Relaxed structures: Ca3Au on amorphous Al2O3

The learned potential PET-MAD made the oxide and the electrode by melting and quenching. DFT then relaxed the atoms toward forces of 0.1 eV/Å.

A periodic stack of oxide and electrode (Al58Au8Ca25O87), relaxed in r2SCAN:
178
Lattice="10.5 0 0 0 10.5 0 0 0 26.48" pbc="T T T"
Al 2.448 5.901 0.136
O 5.793 3.287 0.39
O 8.629 4.523 0.435
O 5.904 5.748 0.441
Al 0.049 0.498 0.462
O 3.139 4.119 0.496
O 3.588 1.274 0.644
Al 5.325 1.642 0.719
O 1.362 9.805 0.731
Al 3.184 10.013 0.739
Al 2.413 2.573 0.844
O 0.743 5.862 0.971
Al 5.381 7.42 1.039
Al 0.634 7.786 0.971
Al 6.939 4.476 1.096
O 9.317 7.95 1.189
O 3.659 6.766 1.324
Al 9.809 5.141 1.681
O 4.534 9.308 1.655
O 10.031 1.117 2.095
O 7.522 9.633 2.26
O 5.752 1.287 2.404
O 2.092 2.476 2.589
O 6.32 7.392 2.553
O 1.5 7.85 2.585
Al 5.822 9.971 2.688
O 7.129 3.953 2.756
O 10.388 3.954 2.901
O 8.79 6.071 2.866
Al 8.247 7.921 2.858
Al 8.788 0.135 2.976
Al 2.969 6.867 2.967
Al 0.411 2.246 3.227
O 2.382 5.267 3.359
O 9.652 9.18 3.536
Al 6.377 2.548 3.583
Al 2.952 3.631 3.714
O 7.852 1.303 3.928
Al 0.595 8.343 4.01
Al 7.998 4.941 4.105
O 4.59 3.066 4.212
Al 0.658 5.027 4.32
Al 5.929 7.436 4.304
O 5.562 9.411 4.335
O 3.891 7.471 4.418
O 7.684 7.924 4.624
O 0.353 1.407 4.8
O 6.496 5.725 4.914
O 0.667 6.781 4.922
O 1.673 3.644 4.981
O 1.543 9.388 5.03
O 7.253 3.349 5.191
O 9.519 4.782 5.167
Al 7.764 1.666 5.659
Al 2.957 8.505 5.663
O 5.941 1.307 5.932
Al 4.674 2.617 5.976
Al 5.587 10.059 5.958
Al 0.004 10.448 6.021
Al 1.302 2.318 6.154
Al 6.655 4.694 6.394
Al 8.056 8.085 6.375
O 3.13 1.972 6.481
O 9.89 8.73 6.45
O 8.923 0.785 6.574
O 3.943 9.709 6.579
Al 0.54 7.316 6.697
Al 9.68 4.567 6.94
O 6.87 9.353 6.858
O 5.186 3.946 6.97
O 2.246 7.663 7.054
O 1.159 0.691 7.176
O 0.266 3.235 7.274
O 8.01 4.56 7.507
Al 2.935 0.551 7.674
O 10.461 5.991 7.707
Ca 7.932 10.424 8.549
Ca 3.891 8.266 8.723
Ca 8.171 6.188 9.117
Ca 0.533 2.021 9.194
Ca 4.586 3.977 9.161
Ca 1.244 5.758 9.71
Au 5.525 6.563 10.374
Ca 3.702 0.653 11.155
Au 2.47 3.431 11.221
Au 9.21 0.741 11.267
Ca 0.656 9.123 11.311
Ca 6.933 2.372 11.691
Ca 7.189 8.762 11.781
Au 9.79 6.588 11.89
Au 3.945 8.238 12.156
Ca 10.265 3.643 12.494
Ca 4.685 5.295 12.908
Au 2.265 9.921 13.878
Ca 1.638 6.95 14.07
Ca 9.666 0.175 14.377
Ca 2.774 2.337 14.398
Ca 8.43 6.258 14.519
Ca 5.19 9.398 14.902
Ca 6.645 2.763 15.365
Au 4.115 4.567 15.862
Au 8.105 0.904 17.107
Ca 2.072 9.619 17.066
Ca 10.015 3.231 17.271
Ca 9.241 8.676 17.504
Ca 6.229 5.753 17.571
Ca 2.111 5.882 17.747
Ca 4.17 2.33 17.911
O 2.719 7.979 18.62
Al 7.136 2.643 18.889
O 0.707 9.771 19.035
O 0.465 4.881 19.116
O 0.1 2.15 19.204
Ca 6.361 10.168 19.244
O 5.88 7.167 19.42
Al 9.911 0.519 19.466
O 3.601 5.595 19.644
Al 4.106 7.319 19.583
O 8.67 9.578 19.575
O 5.443 2.003 19.721
Al 1.856 8.817 20.051
Al 0.507 3.461 20.242
Al 10.323 6.008 20.317
O 8.758 6.834 20.44
Al 6.89 6.732 20.822
O 1.104 7.219 20.792
O 3.747 8.557 20.796
O 2.104 3.207 20.948
Al 3.369 4.519 20.965
Al 8.776 8.562 20.964
Al 8.021 1.724 21.248
O 9.645 0.899 21.387
O 6.633 0.452 21.484
Al 5.371 1.932 21.519
O 10.254 4.609 21.52
O 1.769 9.894 21.541
O 7.131 8.334 21.617
O 6.359 5.524 21.863
O 4.317 3.418 21.994
O 3.905 0.909 22.087
O 6.892 2.714 22.32
O 9.72 8.995 22.342
Al 3.507 9.558 22.252
Al 2.723 2.216 22.386
O 2.907 5.524 22.377
Al 1.849 6.922 22.417
Al 0.379 10.471 22.503
Al 6.584 9.64 22.646
Al 6.706 4.333 23.051
O 1.162 1.488 23.153
Al 9.967 5.037 23.212
O 0.315 6.605 23.32
O 2.713 8.177 23.273
O 5.01 9.382 23.356
Al 3.747 4.613 23.684
O 8.302 4.746 23.827
Al 10.041 8.167 23.879
O 2.722 3.17 23.981
O 7.295 9.991 24.191
O 5.415 4.317 24.314
O 0.694 9.51 24.254
O 0.055 3.962 24.536
Al 1.155 2.576 24.557
Al 2.204 8.73 24.862
O 8.889 7.684 24.991
Al 5.492 9.558 25.128
O 8.427 2.23 25.2
O 3.504 5.645 25.159
Al 8.895 3.841 25.271
Al 7.746 0.705 25.367
O 3.665 9.467 25.591
O 6.052 0.601 26.009
Al 4.789 4.622 26.038
O 1.679 7.505 25.999
O 1.031 1.951 26.264
O 6.377 8.392 26.273
Al 8.262 8.546 26.322
O 8.981 10.298 26.321

A periodic stack of oxide and electrode (Al58Au8Ca25O87), relaxed in r2SCAN:
178
Lattice="10.5 0 0 0 10.5 0 0 0 26.7817" pbc="T T T"
O 0.047 7.259 0.052
O 4.987 2.239 0.167
O 4.315 5.172 0.207
O 6.073 10.154 0.244
O 7.136 4.013 0.313
Al 6.069 8.457 0.33
O 0.737 1.476 0.508
Al 1.025 3.236 0.548
O 7.81 7.929 0.593
Al 5.472 3.899 0.691
Al 2.748 5.152 1.06
Al 5.969 1.077 1.151
O 0.774 9.44 1.175
O 10.027 3.79 1.342
Al 8.276 3.279 1.363
O 4.854 7.905 1.412
O 7.689 1.565 1.643
O 2.524 3.47 1.635
Al 0.637 7.755 1.812
Al 0.986 0.469 2.024
O 1.944 6.441 1.953
Al 7.981 7.54 2.309
O 5.257 3.9 2.509
O 9.58 6.768 2.46
O 4.979 1.222 2.64
O 2.542 0.877 2.731
Al 9.848 4.996 2.718
Al 3.601 2.564 2.768
Al 8.406 0.454 2.863
O 8.195 4.306 2.862
O 6.591 6.627 3.044
Al 4.914 7.447 3.046
O 10.137 0.66 3.134
O 7.8 9.179 3.067
Al 6.575 4.817 3.394
Al 3.947 0.068 3.499
O 1.146 7.992 3.714
O 0.784 4.882 3.768
O 3.878 6.229 3.83
Al 1.99 6.372 3.818
O 4.481 8.938 4.019
O 2.972 3.124 4.42
O 8.016 1.048 4.452
Al 1.301 3.607 4.943
Al 7.771 9.018 4.881
O 3.883 0.794 5.097
O 6.869 4.785 5.127
O 9.46 9.451 5.124
Al 9.835 0.809 5.181
Al 0.592 8.807 5.193
O 10.393 2.537 5.266
O 2.191 6.156 5.618
O 1.121 10.494 5.617
Al 3.95 5.932 5.657
Al 4.085 2.581 5.824
O 7.836 7.569 5.807
O 6.413 9.853 5.763
Al 4.796 9.019 5.858
Al 7.157 1.019 5.997
Al 7.923 5.893 6.083
O 5.873 2.25 6.15
O 9.595 5.372 6.233
O 4.506 4.356 6.301
O 4.831 7.304 6.295
Al 2.649 0.449 6.351
Al 6.284 3.962 6.698
O 1.185 4.124 6.658
O 0.574 7.862 6.675
O 8.73 0.688 6.815
Al 9.866 3.563 6.784
Al 0.773 6.005 6.865
O 3.563 9.598 7.04
O 3.107 1.943 7.207
O 6.991 5.432 7.547
Ca 9.095 8.789 7.572
Ca 5.65 7.022 8.428
Ca 2.094 8.38 8.468
Ca 4.638 0.841 8.829
Ca 1.996 3.525 8.752
Ca 8.816 1.429 8.919
Ca 8.352 4.812 9.245
Au 0.468 6.128 9.529
Au 6.965 9.554 9.69
Au 3.319 6.152 10.089
Ca 1.155 0.49 11.525
Ca 8.791 8.046 11.535
Ca 4.798 8.544 11.539
Au 3.952 1.334 11.703
Ca 4.959 4.232 11.745
Au 2.03 3.463 12.037
Ca 6.91 0.929 12.159
Ca 9.647 3.731 12.595
Ca 1.697 6.503 12.713
Au 6.87 9.057 14.02
Ca 3.923 10.421 14.456
Ca 9.559 0.135 14.905
Ca 5.263 6.652 14.853
Ca 2.307 3.247 15.004
Ca 8.937 6.654 15.141
Au 0.904 8.295 15.241
Ca 6.694 3.139 15.591
Au 1.72 0.406 16.288
Ca 6.411 10.089 17.245
Ca 2.966 8.18 17.347
Ca 10.094 8.379 18.082
Ca 0.218 4.31 18.456
Al 7.542 2.85 18.605
Ca 6.167 6.101 18.921
O 9.179 2.901 19.315
O 1.626 7.943 19.413
O 4.206 7.565 19.453
O 5.853 10.059 19.52
O 2.2 5.11 19.773
Al 2.764 6.714 20.079
O 1.174 2.523 20.226
O 6.446 2.458 20.197
Al 4.552 9.149 20.243
O 9.429 8.359 20.277
O 3.022 10.186 20.344
O 0.333 0.133 20.413
Al 9.325 6.562 20.376
Al 6.665 0.734 20.537
Al 9.937 1.848 20.487
Al 1.48 9.287 20.505
O 7.614 6.335 20.649
O 8.398 0.636 20.657
O 3.589 2.615 20.728
Al 2.373 1.276 20.864
Al 2.225 3.802 20.877
O 5.403 4.98 20.97
Al 5.167 3.273 21.083
Al 9.367 9.799 21.184
Al 6.798 5.544 21.935
O 2.78 6.785 21.902
O 4.863 8.677 21.897
O 10.142 6.303 22.026
O 5.921 0.601 22.15
O 9.93 2.39 22.205
O 1.186 8.834 22.197
O 1.81 1.062 22.543
Al 1.131 7.101 22.606
O 2.107 3.822 22.668
O 5.109 3.211 22.948
Al 4.282 7.203 22.883
O 9.511 10.005 22.939
O 8.01 4.661 22.954
O 6.066 6.698 23.065
Al 8.776 3.081 23.347
Al 5.277 9.769 23.308
Al 0.891 2.549 23.415
Al 0.802 10.269 23.357
Al 6.003 1.781 23.483
Al 3.572 3.938 23.748
Al 9.598 5.623 23.66
O 7.748 1.693 23.963
O 6.96 9.279 23.999
O 3.932 5.677 24.122
O 4.054 8.595 24.137
O 10.123 3.916 24.177
O 0.74 6.431 24.192
Al 6.946 7.508 24.33
Al 8.389 10.418 24.257
O 4.973 0.732 24.431
O 0.385 1.192 24.563
O 8.606 6.988 24.698
O 1.231 9.307 24.827
O 3.071 2.811 24.974
Al 2.869 9.01 25.401
Al 3.907 1.44 25.684
Al 4.314 6.405 25.706
O 5.823 7.334 25.71
O 9.282 9.799 25.716
Al 1.225 6.42 25.847
Al 0.61 0.114 26.032
O 2.789 7.304 26.051
Al 9.133 8.041 26.139
O 2.919 0.079 26.184
O 1.532 4.821 26.553

A periodic stack of oxide and electrode (Al58Au8Ca25O87), relaxed in r2SCAN:
178
Lattice="10.5 0 0 0 10.5 0 0 0 26.6635" pbc="T T T"
O 7.75 9.893 0.082
Al 3.429 1.444 0.233
O 4.255 2.99 0.187
O 5.345 7.725 0.455
O 4.767 0.174 0.591
Al 8.974 5.559 0.609
Al 1.793 5.742 0.618
Al 4.13 9.029 0.722
O 8.425 3.856 0.822
Al 5.8 3.405 0.909
Al 9.494 9.944 0.882
Al 6.484 0.23 0.979
O 9.547 1.167 1.03
O 6.809 1.95 1.1
O 0.106 5.386 1.21
O 7.819 6.648 1.166
O 1.952 7.409 1.306
Al 0.923 1.316 1.526
Al 6.189 6.583 1.639
O 0.796 9.949 1.661
Al 8.515 2.369 1.814
O 5.371 4.96 1.826
O 2.694 1.593 2.14
O 2.259 4.823 2.205
O 9.146 8.85 2.187
O 0.159 2.717 2.496
O 3.721 9.14 2.463
O 6.495 9.879 2.586
Al 0.566 4.445 2.701
Al 3.88 4.978 2.894
Al 2.602 7.83 2.907
Al 7.687 8.606 3.119
O 6.485 7.282 3.28
Al 0.011 9.34 3.277
O 7.95 2.267 3.445
O 3.85 6.663 3.452
Al 4.935 9.944 3.546
Al 3.302 2.192 3.72
O 10.315 0.429 4.027
O 4.844 1.178 3.961
O 1.249 8.199 4.002
O 4.119 3.773 4.125
Al 0.011 2.294 4.292
O 10.244 4.394 4.275
Al 6.61 1.786 4.479
O 8.777 8.874 4.508
Al 5.219 7.168 4.551
O 1.789 2.637 4.699
O 4.953 8.857 4.917
Al 8.996 0.241 5.321
O 7.233 0.398 5.349
O 1.973 5.804 5.516
O 9.546 1.936 5.748
O 6.261 2.987 5.716
O 5.407 5.867 5.694
Al 1.254 7.373 5.695
Al 1.936 4.101 5.9
Al 9.775 5.073 5.879
Al 4.891 4.145 5.995
O 10.048 6.84 5.968
Al 8.854 8.121 6.114
O 8.134 4.99 6.513
O 7.259 7.686 6.567
O 9.477 9.686 6.722
O 3.386 3.623 6.755
O 0.362 3.942 6.844
Ca 6.034 9.625 6.824
O 1.546 8.592 6.928
Al 7.31 3.523 7.08
Al 6.61 6.134 7.168
Al 10.049 2.386 7.381
O 5.917 4.457 7.71
O 0.66 1.126 7.942
Al 0.4 9.767 7.851
O 8.413 2.581 8.06
Ca 2.849 1.963 8.236
Ca 2.883 8.229 8.774
Au 4.849 0.079 9.283
Ca 4.943 4.775 9.846
Ca 7.45 1.645 9.868
Ca 10.012 7.687 10.421
Ca 6.166 8.327 10.575
Ca 0.601 0.593 10.703
Au 2.095 6.013 10.775
Au 2.204 3.162 10.963
Au 7.618 5.754 11.02
Ca 9.987 4.182 11.832
Ca 4.212 1.202 11.91
Au 5.129 6.496 12.761
Ca 2.392 8.187 12.96
Au 10.182 9.386 13.074
Ca 2.847 4.656 13.501
Ca 8.067 7.253 13.501
Ca 7.834 0.51 13.73
Ca 6.551 4.096 13.971
Ca 0.913 1.359 14.441
Ca 4.98 7.825 15.434
Ca 4.64 1.041 15.846
Au 2.167 6.725 15.753
Au 2.391 9.729 15.972
Ca 10.07 5.095 16.134
Ca 10.074 8.679 16.207
Ca 3.785 4.5 17.126
O 9.377 6.979 17.508
Ca 7.956 1.358 17.787
Ca 7.276 6.255 17.808
Ca 1.26 1.359 18.219
Ca 2.931 8.358 18.523
Al 9.607 4.194 19.196
Al 9.896 7.04 19.166
O 0.689 8.212 19.343
O 3.929 4.165 19.411
O 10.293 2.546 19.487
Al 4.638 5.812 19.673
O 0.267 5.524 19.838
O 2.583 1.374 20.011
O 8.428 0.608 20.071
O 8.447 7.822 20.128
Al 3.261 2.943 20.461
O 6.286 5.837 20.485
O 8.418 3.78 20.613
Al 9.122 2.103 20.712
O 3.319 6.47 20.816
Al 8.606 9.523 20.806
O 2.692 9.125 20.923
Al 3.731 0.33 20.97
Al 1.695 5.645 20.951
Al 1.021 8.578 20.989
Al 6.963 7.417 21.385
O 2.164 3.974 21.495
O 4.299 2.11 21.63
Al 7.233 4.709 21.558
O 10.217 9.54 21.686
O 1.045 7.038 21.921
Al 3.629 7.922 21.947
O 5.367 7.963 22.018
O 7.407 9.171 22.037
O 9.358 1.997 22.466
O 7.741 6.193 22.479
O 6.607 3.611 22.709
O 4.108 10.187 22.659
Al 5.842 9.658 22.871
Al 5.357 2.463 22.977
Al 2.529 3.791 23.239
O 6.423 0.992 23.339
O 10.05 5.072 23.421
Al 10.283 9.469 23.462
Al 8.134 1.321 23.646
Al 10.03 3.304 23.572
O 2.231 5.459 23.632
Al 0.722 6.465 23.644
O 3.039 7.966 23.661
O 9.885 7.721 23.84
O 1.218 2.734 23.913
O 4.114 3.446 23.978
Al 8.61 6.394 23.996
O 1.23 10.215 24.083
O 8.845 10.261 24.168
Al 3.5 9.665 24.366
O 5.31 9.119 24.593
O 8.731 2.667 24.72
Al 1.689 1.239 24.828
O 4.837 6.165 24.838
Al 3.053 6.528 24.81
O 7.504 7.612 24.897
O 3.404 0.876 25.052
Al 5.782 7.571 25.299
Al 8.451 9.003 25.387
Al 4.497 4.358 25.503
O 8.705 5.392 25.506
O 1.316 6.898 25.514
Al 7.933 3.824 25.741
O 6.237 4.075 25.948
O 2.902 9.009 26.118
O 3.057 5.237 26.185
O 10.079 8.925 26.214
O 1.581 1.578 26.559
Al 1.27 8.408 26.569
